Relaxed structures: CoSi on CdS(10-10)

The contact is strained to fit the semiconductor's face, in one or more orientations, and the learned potential PET-MAD chose the terminations. DFT then relaxed each cell, with the semiconductor's middle held.

A periodic cell with two interfaces (Cd56Co84S56Si84), relaxed in r2SCAN:
280
Lattice="8.3407 0 0 0 13.555 0 -4.1183 2.361 41.4976" pbc="T T T"
S 0 0.837 0.602
S 4.17 0.837 0.602
Cd 0 3.392 0.602
Cd 4.17 3.392 0.602
S 0 7.615 0.602
S 4.17 7.615 0.602
Cd 0 10.169 0.602
Cd 4.17 10.169 0.602
S 0 4.226 3.01
S 4.17 4.226 3.01
Cd 0 6.781 3.01
Cd 4.17 6.781 3.01
S 0 11.004 3.01
S 4.17 11.004 3.01
Cd 0 13.558 3.01
Cd 4.17 13.558 3.01
S 2.085 0.837 4.214
S 6.255 0.837 4.214
Cd 2.085 3.392 4.214
Cd 6.255 3.392 4.214
S 2.085 7.615 4.214
S 6.255 7.615 4.214
Cd 2.085 10.169 4.214
Cd 6.255 10.169 4.214
S 2.096 4.266 6.579
S 6.266 4.266 6.579
Cd 2.087 6.819 6.637
Cd 6.257 6.819 6.637
S 2.073 10.991 6.628
S 6.244 10.991 6.628
Cd 2.096 13.543 6.614
Cd 6.266 13.543 6.614
Cd 0.011 3.426 7.745
Cd 4.181 3.426 7.745
S 0.011 0.87 7.778
S 4.181 0.87 7.778
Cd -0.012 10.147 7.83
Cd 4.158 10.147 7.83
S 0.001 7.603 7.875
S 4.171 7.603 7.875
S 0.026 4.217 10.137
S 4.197 4.217 10.137
S -0.067 11.07 10.206
S 4.103 11.07 10.205
Cd 0.046 13.619 10.176
Cd 4.216 13.619 10.176
Cd 0.004 6.765 10.316
Cd 4.174 6.765 10.316
Cd 2.114 3.304 11.365
Cd 6.284 3.304 11.365
S 2.086 7.779 11.404
S 6.256 7.779 11.404
Cd 2.004 10.344 11.428
Cd 6.174 10.344 11.428
S 2.131 0.668 11.477
S 6.301 0.668 11.477
Co 2.115 8.645 13.599
Co 6.286 8.645 13.599
Co 2.112 13.335 13.598
Co 6.282 13.335 13.598
Si 0.048 12.45 13.721
Si 4.218 12.45 13.721
Si 0.065 3.397 13.756
Si 4.236 3.397 13.756
Co 2.15 4.205 13.816
Co 6.321 4.205 13.816
Si 0.045 7.838 13.818
Si 4.215 7.838 13.818
Si 2.198 10.989 14.22
Si 6.368 10.989 14.22
Si 2.218 1.985 14.415
Si 6.388 1.985 14.415
Si 2.199 6.445 14.391
Si 6.37 6.445 14.391
Co 0.085 10.097 14.544
Co 4.256 10.097 14.544
Co 0.093 5.595 14.626
Co 4.263 5.595 14.626
Co 0.1 1.102 14.656
Co 4.271 1.102 14.656
Co 0.996 12.342 15.792
Co 5.166 12.342 15.792
Co 0.955 3.306 15.941
Co 5.126 3.306 15.941
Si -1.153 4.204 15.943
Si 3.017 4.204 15.943
Co 0.986 7.841 15.874
Co 5.157 7.841 15.874
Si -1.156 8.759 15.877
Si 3.015 8.759 15.877
Si -1.156 13.26 15.87
Si 3.015 13.26 15.87
Si 0.942 1.115 16.743
Si 5.113 1.115 16.743
Si 0.949 5.629 16.738
Si 5.119 5.629 16.738
Si 0.951 10.159 16.677
Si 5.121 10.159 16.677
Co -1.101 11.072 16.744
Co 3.069 11.072 16.744
Co -1.112 2.018 16.823
Co 3.059 2.018 16.823
Co -1.104 6.557 16.795
Co 3.066 6.557 16.795
Co 2.205 8.797 18.05
Co 6.375 8.797 18.05
Co 2.204 13.299 18.05
Co 6.374 13.299 18.05
Co 2.203 4.267 18.093
Co 6.373 4.267 18.093
Si 0.156 7.897 18.114
Si 4.327 7.897 18.114
Si 0.156 12.401 18.091
Si 4.326 12.401 18.091
Si 0.151 3.366 18.152
Si 4.321 3.365 18.151
Si 2.24 6.482 18.937
Si 6.411 6.482 18.937
Si 2.239 10.999 18.907
Si 6.41 10.999 18.907
Si 2.236 1.948 18.959
Si 6.406 1.948 18.959
Co 0.119 5.582 19.006
Co 4.289 5.582 19.006
Co 0.118 10.105 18.968
Co 4.289 10.105 18.968
Co 0.117 14.596 19.002
Co 4.288 14.596 19.002
Co 0.978 3.309 20.291
Co 5.149 3.309 20.291
Si -1.142 4.218 20.342
Si 3.029 4.218 20.342
Co 0.98 7.834 20.267
Co 5.15 7.834 20.267
Si -1.141 8.743 20.309
Si 3.03 8.743 20.309
Co 0.979 12.35 20.256
Co 5.15 12.35 20.256
Si -1.146 13.254 20.321
Si 3.024 13.254 20.321
Si 0.943 10.143 21.126
Si 5.113 10.143 21.126
Co -1.106 2.008 21.219
Co 3.064 2.008 21.219
Si 0.945 5.62 21.156
Si 5.115 5.62 21.156
Co -1.106 6.531 21.199
Co 3.064 6.531 21.199
Co -1.106 11.05 21.183
Co 3.064 11.05 21.183
Si 0.939 14.66 21.157
Si 5.11 14.66 21.157
Co -1.967 4.254 22.497
Co 2.203 4.254 22.497
Si 0.154 7.883 22.529
Si 4.324 7.883 22.529
Co -1.968 8.785 22.465
Co 2.203 8.785 22.465
Si 0.15 12.412 22.521
Si 4.32 12.412 22.521
Co -1.968 13.317 22.477
Co 2.202 13.317 22.477
Si 0.155 3.36 22.56
Si 4.325 3.36 22.56
Si -1.931 6.465 23.348
Si 2.239 6.465 23.348
Si -1.936 10.999 23.325
Si 2.235 10.999 23.325
Si -1.929 1.956 23.382
Si 2.242 1.956 23.382
Co 0.118 5.566 23.408
Co 4.288 5.566 23.408
Co 0.116 10.095 23.382
Co 4.286 10.095 23.382
Co 0.117 14.612 23.434
Co 4.287 14.612 23.434
Co 0.983 3.284 24.72
Co 5.153 3.284 24.72
Co 0.981 7.806 24.674
Co 5.152 7.806 24.674
Si -1.136 8.732 24.739
Si 3.034 8.732 24.739
Co 0.974 12.341 24.66
Co 5.144 12.341 24.66
Si -1.134 4.197 24.778
Si 3.037 4.197 24.778
Si -1.144 13.248 24.752
Si 3.026 13.248 24.752
Si 0.93 10.158 25.53
Si 5.1 10.158 25.53
Co -1.133 11.062 25.545
Co 3.037 11.062 25.545
Si 0.926 5.601 25.576
Si 5.096 5.601 25.576
Co -1.101 6.514 25.586
Co 3.069 6.514 25.586
Si 0.932 14.659 25.615
Si 5.102 14.659 25.615
Co -1.086 2.023 25.687
Co 3.084 2.023 25.687
Co -2.001 8.764 26.844
Co 2.17 8.764 26.844
Co -1.996 13.266 26.84
Co 2.174 13.266 26.84
Co -2.002 4.26 26.902
Co 2.168 4.26 26.902
Si 0.105 7.908 27.099
Si 4.275 7.908 27.099
Si 0.122 12.363 27.128
Si 4.292 12.363 27.128
Si 0.108 3.396 27.245
Si 4.278 3.396 27.245
Si -2.048 6.504 27.64
Si 2.123 6.504 27.64
Co 0.047 10.131 27.63
Co 4.217 10.131 27.63
Si -2.037 10.958 27.73
Si 2.134 10.958 27.73
Si -2.025 1.931 27.761
Si 2.145 1.931 27.761
Co 0.018 5.722 27.865
Co 4.188 5.722 27.865
Co 0.045 14.581 27.909
Co 4.216 14.581 27.909
S 0.078 6.455 30.043
S 4.248 6.455 30.043
Cd 0.092 9.141 30.035
Cd 4.262 9.141 30.035
S 0.084 13.482 29.999
S 4.254 13.482 29.999
Cd -0.031 2.478 30.188
Cd 4.14 2.478 30.188
Cd -2.001 12.55 31.119
Cd 2.17 12.55 31.119
Cd -2.01 5.797 31.339
Cd 2.16 5.797 31.339
S -1.995 9.988 31.317
S 2.176 9.988 31.317
S -2.105 3.255 31.357
S 2.065 3.255 31.357
S -2.024 13.333 33.598
S 2.146 13.333 33.598
Cd -2.049 2.31 33.724
Cd 2.122 2.31 33.724
S -2.027 6.635 33.72
S 2.143 6.635 33.72
Cd -2.019 9.202 33.708
Cd 2.151 9.202 33.708
S 0.037 3.196 34.884
S 4.207 3.196 34.884
Cd 0.058 5.753 34.882
Cd 4.228 5.753 34.882
S 0.066 10.006 34.91
S 4.236 10.006 34.91
Cd 0.06 12.558 34.853
Cd 4.23 12.558 34.853
Cd 0.052 2.364 37.284
Cd 4.222 2.364 37.284
S 0.052 6.587 37.284
S 4.222 6.587 37.284
Cd 0.052 9.142 37.284
Cd 4.222 9.142 37.284
S 0.052 13.365 37.284
S 4.222 13.365 37.284
S -2.033 3.198 38.488
S 2.137 3.198 38.488
Cd -2.033 5.753 38.488
Cd 2.137 5.753 38.488
S -2.033 9.976 38.488
S 2.137 9.976 38.488
Cd -2.033 12.53 38.488
Cd 2.137 12.53 38.488
Cd -2.033 2.364 40.896
Cd 2.137 2.364 40.896
S -2.033 6.587 40.896
S 2.137 6.587 40.896
Cd -2.033 9.142 40.896
Cd 2.137 9.142 40.896
S -2.033 13.365 40.896
S 2.137 13.365 40.896

A periodic cell with two interfaces (Cd56Co72S56Si72), relaxed in r2SCAN:
256
Lattice="8.3407 0 0 0 13.555 0 0.0344 -0.1028 39.3232" pbc="T T T"
S 0 0.837 0.602
S 4.17 0.837 0.602
Cd 0 3.392 0.602
Cd 4.17 3.392 0.602
S 0 7.615 0.602
S 4.17 7.615 0.602
Cd 0 10.169 0.602
Cd 4.17 10.169 0.602
Cd 4.17 0.003 3.01
Cd 8.341 0.003 3.01
S 4.17 4.226 3.01
S 8.341 4.226 3.01
Cd 4.17 6.781 3.01
Cd 8.341 6.781 3.01
S 4.17 11.004 3.01
S 8.341 11.004 3.01
S 2.085 0.837 4.214
S 6.255 0.837 4.214
Cd 2.085 3.392 4.214
Cd 6.255 3.392 4.214
S 2.085 7.615 4.214
S 6.255 7.615 4.214
Cd 2.085 10.169 4.214
Cd 6.255 10.169 4.214
Cd 2.08 -0.001 6.616
Cd 6.25 -0.001 6.616
S 2.061 4.241 6.583
S 6.231 4.241 6.583
Cd 2.042 6.79 6.633
Cd 6.212 6.791 6.633
S 2.136 10.997 6.604
S 6.306 10.997 6.604
Cd 4.145 3.376 7.738
Cd 8.315 3.376 7.739
S 4.166 0.824 7.82
S 8.337 0.824 7.82
Cd 0.046 10.125 7.757
Cd 4.217 10.125 7.757
S 4.121 7.586 7.891
S 8.291 7.586 7.891
S 4.16 4.217 10.112
S 8.331 4.216 10.112
S 0.347 10.947 10.138
S 4.517 10.947 10.138
Cd 0.062 13.506 10.217
Cd 4.233 13.505 10.216
Cd 3.978 6.741 10.314
Cd 8.149 6.741 10.314
Cd 2.094 3.472 11.405
Cd 6.264 3.474 11.404
S 2.136 0.618 11.495
S 6.306 0.619 11.495
Cd 2.52 10.354 11.463
Cd 6.691 10.353 11.463
S 1.907 7.571 11.618
S 6.077 7.571 11.618
Si 1.545 6.325 13.606
Si 5.715 6.324 13.606
Co 2.261 8.738 13.572
Co 6.432 8.738 13.572
Co 2.238 13.344 13.636
Co 6.408 13.344 13.636
Si 1.559 2.028 13.773
Si 5.73 2.028 13.773
Co 2.335 4.19 13.841
Co 6.506 4.19 13.841
Si 1.468 11.042 13.767
Si 5.638 11.042 13.767
Si 0.175 8.588 14.441
Si 4.345 8.588 14.441
Si 0.239 4.119 14.502
Si 4.409 4.119 14.502
Si 0.153 13.178 14.495
Si 4.323 13.178 14.495
Co 3.598 6.408 14.615
Co 7.769 6.408 14.615
Co 3.554 10.938 14.59
Co 7.724 10.938 14.59
Co 3.624 1.905 14.674
Co 7.795 1.905 14.674
Si 2.289 7.766 15.85
Si 6.459 7.766 15.85
Co 1.476 9.953 15.816
Co 5.647 9.953 15.816
Co 1.496 0.937 15.898
Co 5.666 0.937 15.898
Co 1.485 5.482 15.92
Co 5.656 5.482 15.92
Si 2.306 12.328 15.881
Si 6.476 12.328 15.881
Si 2.33 3.271 15.954
Si 6.5 3.271 15.953
Si 3.604 10.017 16.728
Si 7.774 10.017 16.728
Si 3.618 0.987 16.788
Si 7.788 0.987 16.788
Co 0.291 3.175 16.849
Co 4.461 3.175 16.849
Si 3.606 5.507 16.771
Si 7.777 5.507 16.771
Co 0.264 7.71 16.776
Co 4.435 7.71 16.776
Co 0.264 12.216 16.786
Co 4.434 12.216 16.786
Co 2.358 4.137 18.113
Co 6.529 4.137 18.113
Si 1.52 6.345 18.128
Si 5.691 6.345 18.128
Co 2.341 8.666 18.055
Co 6.512 8.666 18.055
Si 1.523 10.852 18.11
Si 5.694 10.852 18.11
Co 2.349 13.157 18.091
Co 6.52 13.157 18.091
Si 1.531 1.803 18.155
Si 5.702 1.803 18.155
Si 0.221 8.605 18.949
Si 4.391 8.605 18.949
Co 3.574 1.855 19.043
Co 7.744 1.855 19.043
Si 0.23 4.061 18.987
Si 4.401 4.061 18.987
Co 3.567 6.407 19.01
Co 7.737 6.407 19.01
Co 3.57 10.918 19.002
Co 7.741 10.918 19.002
Si 0.228 13.097 18.981
Si 4.398 13.097 18.981
Co 1.486 0.898 20.321
Co 5.656 0.898 20.321
Si 2.305 3.229 20.347
Si 6.475 3.229 20.347
Co 1.482 5.437 20.279
Co 5.652 5.437 20.279
Si 2.316 7.777 20.315
Si 6.486 7.777 20.315
Co 1.487 9.969 20.284
Co 5.657 9.969 20.284
Si 2.312 12.268 20.359
Si 6.483 12.268 20.359
Si 3.609 0.964 21.212
Si 7.78 0.964 21.212
Co 0.258 3.159 21.232
Co 4.428 3.159 21.232
Si 3.603 5.491 21.156
Si 7.774 5.491 21.156
Co 0.27 7.711 21.192
Co 4.44 7.711 21.192
Si 3.617 10.03 21.179
Si 7.787 10.03 21.179
Co 0.264 12.209 21.256
Co 4.434 12.209 21.256
Co 2.35 4.115 22.501
Co 6.52 4.115 22.501
Si 1.521 6.336 22.499
Si 5.691 6.336 22.499
Co 2.374 8.667 22.475
Co 6.544 8.667 22.475
Co 2.35 13.158 22.547
Co 6.52 13.158 22.547
Si 1.52 1.803 22.574
Si 5.69 1.803 22.574
Si 1.529 10.841 22.582
Si 5.7 10.841 22.582
Co 3.563 6.364 23.349
Co 7.734 6.364 23.349
Si 0.209 4.056 23.409
Si 4.379 4.056 23.409
Si 0.246 8.572 23.38
Si 4.416 8.572 23.38
Co 3.569 1.889 23.477
Co 7.739 1.889 23.477
Co 3.578 10.885 23.498
Co 7.748 10.885 23.498
Si 0.216 13.068 23.466
Si 4.387 13.068 23.466
Co 1.509 5.429 24.616
Co 5.679 5.429 24.616
Co 1.475 0.915 24.734
Co 5.645 0.915 24.734
Co 1.534 9.925 24.702
Co 5.704 9.925 24.702
Si 2.247 3.238 24.849
Si 6.417 3.238 24.849
Si 2.323 7.742 24.792
Si 6.494 7.742 24.792
Si 2.26 12.236 24.848
Si 6.431 12.236 24.848
Si 3.606 5.461 25.522
Si 7.776 5.461 25.522
Co 0.25 7.596 25.466
Co 4.42 7.596 25.466
Si 3.56 0.938 25.573
Si 7.73 0.938 25.573
Co 0.161 3.182 25.716
Co 4.331 3.182 25.716
Si 3.667 9.768 25.696
Si 7.837 9.768 25.696
Co 0.189 12.182 25.714
Co 4.359 12.182 25.714
S 3.932 10.921 27.675
S 8.102 10.921 27.675
Cd 0.516 0.149 27.842
Cd 4.686 0.148 27.842
S 0.175 3.901 27.871
S 4.345 3.901 27.871
Cd 0.049 6.711 27.897
Cd 4.219 6.711 27.897
Cd 1.837 10.035 28.977
Cd 6.007 10.035 28.977
Cd 2.27 3.23 29.141
Cd 6.44 3.23 29.141
S 2.511 0.674 29.192
S 6.681 0.674 29.192
S 2.096 7.518 29.179
S 6.267 7.518 29.179
S 2.048 10.867 31.413
S 6.218 10.867 31.413
S 2.137 4.131 31.52
S 6.307 4.13 31.52
Cd 2.086 6.688 31.559
Cd 6.256 6.688 31.559
Cd 2.17 13.403 31.567
Cd 6.34 13.403 31.567
S 0.09 0.729 32.718
S 4.26 0.729 32.718
Cd 0.05 3.289 32.707
Cd 4.22 3.289 32.707
S 4.173 7.532 32.737
S 8.343 7.532 32.737
Cd 4.142 10.08 32.684
Cd 8.312 10.08 32.684
S 0.034 4.123 35.11
S 4.205 4.123 35.11
Cd 0.034 6.678 35.11
Cd 4.205 6.678 35.11
S 0.034 10.901 35.11
S 4.205 10.901 35.11
Cd 0.034 13.455 35.11
Cd 4.205 13.455 35.11
S 2.12 0.735 36.314
S 6.29 0.735 36.314
Cd 2.12 3.289 36.314
Cd 6.29 3.289 36.314
S 2.12 7.512 36.314
S 6.29 7.512 36.314
Cd 2.12 10.067 36.314
Cd 6.29 10.067 36.314
Cd 2.12 -0.1 38.721
Cd 6.29 -0.1 38.721
S 2.12 4.123 38.721
S 6.29 4.123 38.721
Cd 2.12 6.678 38.721
Cd 6.29 6.678 38.721
S 2.12 10.901 38.721
S 6.29 10.901 38.721
